Relaxed structures: Im-3m Nb(100) on Cmcm Fe3Al2Si4(021)

8 cells of Nb(100) on 2 of Fe3Al2Si4(021), with [02-1] along [100]; the film is strained by +0.2% and −2.9% in the plane and +1.9% along its normal. The learned potential PET-MAD placed the film on the substrate, for up to three pairs of terminations. DFT then relaxed up to 6 Å on each side of the interface, with the rest of the substrate held and the rest of the film rigid, and the same atoms of each slab alone.

The strained slab of Im-3m Nb(100) alone (Nb56), relaxed in r2SCAN+rVV10:
56
Lattice="-7.2413 0 0 1.8103 -11.6556 0 0 0 23.04" pbc="T T F"
Nb -2.349 -10.762 6.65
Nb -5.295 -9.315 6.65
Nb -0.992 -7.855 6.65
Nb -3.939 -6.399 6.65
Nb 0.369 -4.936 6.651
Nb -2.579 -3.487 6.651
Nb -5.518 -2.026 6.651
Nb -1.22 -0.571 6.65
Nb -4.5 -11.482 8.165
Nb -0.2 -10.025 8.167
Nb -3.142 -8.568 8.166
Nb -6.084 -7.111 8.166
Nb -1.784 -5.654 8.165
Nb -4.726 -4.197 8.167
Nb -0.426 -2.74 8.166
Nb -3.368 -1.283 8.165
Nb -2.35 -10.744 9.813
Nb -5.292 -9.288 9.813
Nb -0.992 -7.829 9.812
Nb -3.934 -6.375 9.813
Nb 0.366 -4.916 9.813
Nb -2.576 -3.461 9.812
Nb -5.518 -2.001 9.813
Nb -1.219 -0.546 9.813
Nb -4.499 -11.468 11.518
Nb -0.199 -10.011 11.518
Nb -3.141 -8.554 11.518
Nb -6.083 -7.097 11.518
Nb -1.783 -5.64 11.518
Nb -4.725 -4.183 11.518
Nb -0.425 -2.726 11.518
Nb -3.367 -1.269 11.518
Nb -2.349 -10.74 13.204
Nb -5.29 -9.283 13.204
Nb -0.991 -7.826 13.204
Nb -3.933 -6.369 13.204
Nb 0.367 -4.912 13.204
Nb -2.575 -3.455 13.204
Nb -5.516 -1.998 13.204
Nb -1.217 -0.541 13.204
Nb -4.5 -11.472 14.881
Nb -0.201 -10.015 14.881
Nb -3.143 -8.558 14.881
Nb -6.085 -7.101 14.881
Nb -1.785 -5.644 14.881
Nb -4.727 -4.187 14.881
Nb -0.427 -2.73 14.881
Nb -3.369 -1.273 14.881
Nb -2.352 -10.749 16.392
Nb -5.293 -9.292 16.392
Nb -0.994 -7.835 16.392
Nb -3.936 -6.378 16.392
Nb 0.364 -4.921 16.392
Nb -2.578 -3.464 16.392
Nb -5.52 -2.007 16.392
Nb -1.22 -0.55 16.392

The interface (Al24Fe36Nb56Si48), relaxed in r2SCAN+rVV10:
164
Lattice="-7.2413 0 0 1.8103 -11.6556 0 0 0 40.32" pbc="T T F"
Fe -5.434 -5.981 7.204
Fe -1.813 -5.981 7.204
Si -3.624 -7.438 7.375
Si -0.003 -7.438 7.375
Si -3.621 -4.669 7.626
Si 0 -4.669 7.626
Fe -5.433 -0.028 7.675
Fe -1.812 -0.028 7.675
Al -5.432 -2.659 7.788
Al -1.811 -2.659 7.788
Si -5.429 -10.183 7.935
Si -1.808 -10.183 7.935
Si -3.621 -1.066 8.603
Si 0 -1.066 8.603
Fe -3.62 -9.275 9.002
Fe 0 -9.275 9.002
Al -5.431 -7.583 9.116
Al -1.811 -7.583 9.116
Al -5.431 -4.984 9.371
Al -1.81 -4.984 9.371
Fe -3.621 -3.258 9.517
Fe 0 -3.258 9.517
Si -3.621 -11.542 9.893
Si 0 -11.542 9.893
Al -5.43 -9.93 10.703
Al -1.81 -9.93 10.703
Si -5.43 -2.519 10.654
Si -1.809 -2.519 10.654
Si -3.62 -8.045 10.967
Si 0 -8.045 10.967
Fe -3.621 -0.898 10.966
Fe -0.001 -0.898 10.966
Si -3.619 -5.05 11.091
Si 0.002 -5.05 11.091
Fe -5.43 -6.42 11.483
Fe -1.809 -6.42 11.483
Fe -3.621 -3.012 12.232
Fe 0 -3.012 12.232
Si -5.431 -4.393 12.632
Si -1.81 -4.393 12.632
Fe -5.431 -8.529 12.744
Fe -1.81 -8.529 12.744
Si -5.431 -1.302 12.664
Si -1.81 -1.302 12.664
Al -5.431 -11.114 13.008
Al -1.81 -11.114 13.008
Si -3.621 -6.896 13.049
Si 0 -6.896 13.049
Si -3.621 -9.521 13.784
Si 0 -9.521 13.784
Fe -5.431 -6.195 14.203
Fe -1.81 -6.195 14.203
Al -3.621 -4.438 14.404
Al 0 -4.438 14.404
Al -3.621 -1.847 14.459
Al 0 -1.847 14.459
Fe -5.431 -0.09 14.66
Fe -1.81 -0.09 14.66
Si -5.431 -8.419 15.079
Si -1.81 -8.419 15.079
Si -5.431 -11.044 15.814
Si -1.81 -11.044 15.814
Al -3.621 -6.826 15.855
Al 0 -6.826 15.855
Fe -3.621 -9.411 16.119
Fe 0 -9.411 16.119
Si -5.431 -4.982 16.199
Si -1.81 -4.982 16.199
Si -5.431 -1.892 16.231
Si -1.81 -1.892 16.231
Fe -3.629 -3.269 16.638
Fe -0.003 -3.271 16.613
Fe -3.608 -11.535 17.386
Fe 0.009 -11.53 17.389
Si -1.781 -9.808 17.839
Si -0.025 -1.252 17.804
Si -3.576 -1.247 17.782
Si -5.4 -9.837 17.859
Fe -3.616 -5.404 17.925
Fe -0.03 -5.407 17.929
Al -3.634 -7.985 18.179
Al 0.015 -7.949 18.166
Si -5.428 -3.763 18.229
Si -1.856 -3.775 18.196
Si -5.437 -6.36 18.964
Si -1.838 -6.425 18.989
Fe -0.063 -3.082 19.285
Fe -3.608 -3.038 19.43
Al -5.349 -1.326 19.437
Al -3.544 -10.319 19.65
Al 0.058 -10.328 19.574
Al -1.886 -1.291 19.674
Fe -5.544 -8.557 19.936
Fe -1.654 -8.596 19.875
Si -0.106 -5.326 20.222
Si -3.594 -5.204 20.246
Si -3.57 -7.835 20.831
Al -5.644 -3.756 20.995
Si 0.082 -1.67 21.093
Fe -5.428 -6.161 21.239
Fe -1.925 -6.298 21.383
Fe 0.988 -11.342 21.532
Si 0.039 -7.747 21.469
Al -1.506 -3.604 21.462
Fe -5.507 -0.164 21.461
Si -1.464 -10.635 21.592
Si -4.063 -1.928 21.708
Si -4.459 -9.764 22.022
Nb -3.678 -4.345 22.882
Nb -2.037 -8.449 22.978
Nb -0.134 -5.541 23.006
Nb -4.802 -7.37 23.13
Nb -2.016 -1.146 23.065
Nb 0.613 -9.775 23.282
Nb -6.368 -2.522 23.355
Nb -3.158 -11.552 23.585
Nb -2.633 -6.341 24.712
Nb -1.306 -3.494 24.729
Nb -4.118 -9.262 24.919
Nb 0.183 -7.73 24.888
Nb -5.549 -4.948 24.854
Nb -4.162 -2.106 24.908
Nb -1.167 -10.69 24.98
Nb -0.066 -0.501 24.977
Nb -3.453 -4.244 26.437
Nb -4.825 -7.107 26.515
Nb -0.515 -5.631 26.474
Nb -6.424 -2.758 26.548
Nb -2.117 -1.33 26.511
Nb -3.276 -11.485 26.6
Nb 0.998 -10.012 26.559
Nb -1.936 -8.51 26.559
Nb -1.119 -10.768 28.183
Nb -4.06 -9.311 28.183
Nb 0.239 -7.854 28.183
Nb -2.703 -6.397 28.183
Nb -5.644 -4.94 28.183
Nb -1.345 -3.483 28.183
Nb -4.287 -2.026 28.183
Nb 0.013 -0.569 28.183
Nb -3.268 -11.497 29.869
Nb 1.032 -10.04 29.869
Nb -1.91 -8.583 29.869
Nb -4.852 -7.126 29.869
Nb -0.552 -5.67 29.869
Nb -3.494 -4.213 29.869
Nb -6.436 -2.756 29.869
Nb -2.136 -1.299 29.869
Nb -1.12 -10.772 31.546
Nb -4.062 -9.315 31.546
Nb 0.237 -7.858 31.546
Nb -2.704 -6.401 31.546
Nb -5.646 -4.944 31.546
Nb -1.347 -3.487 31.546
Nb -4.288 -2.03 31.546
Nb 0.011 -0.573 31.546
Nb -3.271 -11.506 33.057
Nb 1.028 -10.049 33.057
Nb -1.913 -8.592 33.057
Nb -4.855 -7.135 33.057
Nb -0.556 -5.678 33.057
Nb -3.497 -4.221 33.057
Nb -6.439 -2.764 33.057
Nb -2.14 -1.307 33.057

The interface (Al24Fe36Nb56Si48), relaxed in r2SCAN+rVV10:
164
Lattice="-7.2413 0 0 1.8103 -11.6556 0 0 0 40.32" pbc="T T F"
Si -5.434 -8.128 6.925
Si -1.813 -8.128 6.925
Si -5.433 -11.537 7.217
Si -1.813 -11.537 7.217
Fe -3.623 -9.536 7.462
Fe -0.002 -9.536 7.462
Fe -5.434 -6.072 8.193
Fe -1.813 -6.072 8.193
Si -3.623 -7.459 8.406
Si -0.003 -7.459 8.406
Si -3.621 -4.685 8.587
Si 0 -4.685 8.587
Fe -5.435 -0.023 8.66
Fe -1.814 -0.023 8.66
Al -5.432 -2.628 8.815
Al -1.811 -2.628 8.815
Si -5.432 -9.927 8.917
Si -1.811 -9.927 8.917
Si -3.622 -1.059 9.67
Si -0.001 -1.059 9.67
Fe -3.62 -9.339 10.105
Fe 0.001 -9.339 10.105
Al -5.432 -7.533 10.241
Al -1.811 -7.533 10.241
Al -5.431 -4.958 10.361
Al -1.81 -4.958 10.361
Fe -3.621 -3.253 10.508
Fe 0 -3.253 10.508
Si -3.621 -11.57 10.967
Si 0 -11.57 10.967
Al -5.431 -9.965 11.727
Al -1.81 -9.965 11.727
Si -5.43 -2.539 11.679
Si -1.81 -2.539 11.679
Fe -3.622 -0.907 11.999
Fe -0.001 -0.907 11.999
Si -3.62 -8.109 12.055
Si 0 -8.109 12.055
Si -3.62 -5.047 12.099
Si 0.001 -5.047 12.099
Fe -5.431 -6.415 12.486
Fe -1.81 -6.415 12.486
Fe -3.621 -3.012 13.259
Fe 0 -3.012 13.259
Si -5.431 -4.393 13.659
Si -1.81 -4.393 13.659
Si -5.431 -1.302 13.691
Si -1.81 -1.302 13.691
Fe -5.431 -8.529 13.771
Fe -1.81 -8.529 13.771
Al -5.431 -11.114 14.035
Al -1.81 -11.114 14.035
Si -3.621 -6.896 14.076
Si 0 -6.896 14.076
Si -3.621 -9.521 14.811
Si 0 -9.521 14.811
Fe -5.431 -6.195 15.23
Fe -1.81 -6.195 15.23
Al -3.621 -4.438 15.431
Al 0 -4.438 15.431
Al -3.621 -1.847 15.486
Al 0 -1.847 15.486
Fe -5.431 -0.09 15.687
Fe -1.81 -0.09 15.687
Si -5.431 -8.419 16.105
Si -1.81 -8.419 16.105
Si -5.434 -11 16.872
Si -1.811 -11.004 16.87
Al -3.622 -6.84 16.892
Al 0.003 -6.83 16.886
Fe -3.623 -9.419 17.119
Fe 0.004 -9.425 17.118
Si -5.429 -4.976 17.235
Si -1.808 -4.986 17.217
Si -5.434 -1.873 17.255
Si -1.82 -1.891 17.277
Fe -3.635 -3.256 17.636
Fe 0.007 -3.259 17.636
Fe -0.008 -11.553 18.448
Fe -3.631 -11.508 18.469
Fe -3.602 -5.393 18.892
Fe 0.002 -5.382 18.932
Si -3.694 -1.255 18.882
Si 0.039 -1.26 18.858
Si -5.451 -9.971 19.024
Si -1.769 -9.969 19.003
Al -3.595 -8.09 19.15
Al 0.013 -8.024 19.146
Si -1.816 -3.775 19.219
Si -5.438 -3.739 19.249
Si -5.413 -6.42 19.902
Si -1.797 -6.426 19.951
Fe -0.024 -3.067 20.346
Fe -3.619 -3.061 20.36
Al -1.827 -1.389 20.488
Fe -5.532 -8.565 20.84
Fe -1.655 -8.597 20.792
Al -5.552 -1.395 20.861
Al -3.577 -10.419 20.988
Al -0.012 -10.444 20.959
Si -3.67 -5.178 21.126
Si 0.117 -5.231 21.195
Si -3.593 -8.031 21.695
Al -1.547 -3.734 22.162
Si 0.107 -8.009 22.334
Fe -2.081 -6.441 22.278
Fe -5.359 -6.167 22.258
Al -3.535 -2.063 22.584
Nb -6.062 -3.24 22.989
Nb -0.899 -1.113 22.95
Nb 1.561 -10.248 23.297
Nb -1.976 -9.19 23.441
Nb -5.219 -0.216 23.537
Nb -0.333 -5.894 23.734
Nb -3.511 -4.724 23.698
Nb -4.744 -7.724 23.898
Nb -0.916 -11.329 25.069
Nb -1.246 -3.638 25.081
Nb -4.147 -2.353 25.232
Nb 0.26 -8.35 25.276
Nb -2.549 -6.774 25.338
Nb -5.518 -5.31 25.347
Nb -7.038 -1.031 25.302
Nb -3.905 -9.78 25.414
Nb 1.162 -10.447 26.934
Nb -1.75 -8.976 26.893
Nb -0.425 -6.022 26.897
Nb -3.349 -4.557 26.928
Nb -4.888 -0.257 26.939
Nb -4.713 -7.509 27.002
Nb -6.299 -3.164 26.951
Nb -1.968 -1.664 26.971
Nb -0.959 -11.143 28.58
Nb -3.901 -9.686 28.58
Nb 0.399 -8.229 28.58
Nb -2.543 -6.772 28.58
Nb -5.485 -5.315 28.58
Nb -1.185 -3.858 28.58
Nb -4.127 -2.401 28.58
Nb -7.069 -0.944 28.58
Nb 1.191 -10.415 30.266
Nb -1.751 -8.958 30.266
Nb -4.692 -7.501 30.266
Nb -0.393 -6.044 30.266
Nb -3.335 -4.587 30.266
Nb -6.276 -3.13 30.266
Nb -1.977 -1.673 30.266
Nb -4.919 -0.216 30.266
Nb -0.961 -11.147 31.942
Nb -3.903 -9.69 31.942
Nb 0.397 -8.233 31.942
Nb -2.545 -6.776 31.942
Nb -5.487 -5.319 31.942
Nb -1.187 -3.862 31.942
Nb -4.129 -2.405 31.942
Nb -7.071 -0.948 31.942
Nb 1.188 -10.424 33.453
Nb -1.754 -8.967 33.453
Nb -4.696 -7.51 33.453
Nb -0.396 -6.053 33.453
Nb -3.338 -4.596 33.453
Nb -6.28 -3.139 33.453
Nb -1.98 -1.682 33.453
Nb -4.922 -0.225 33.453
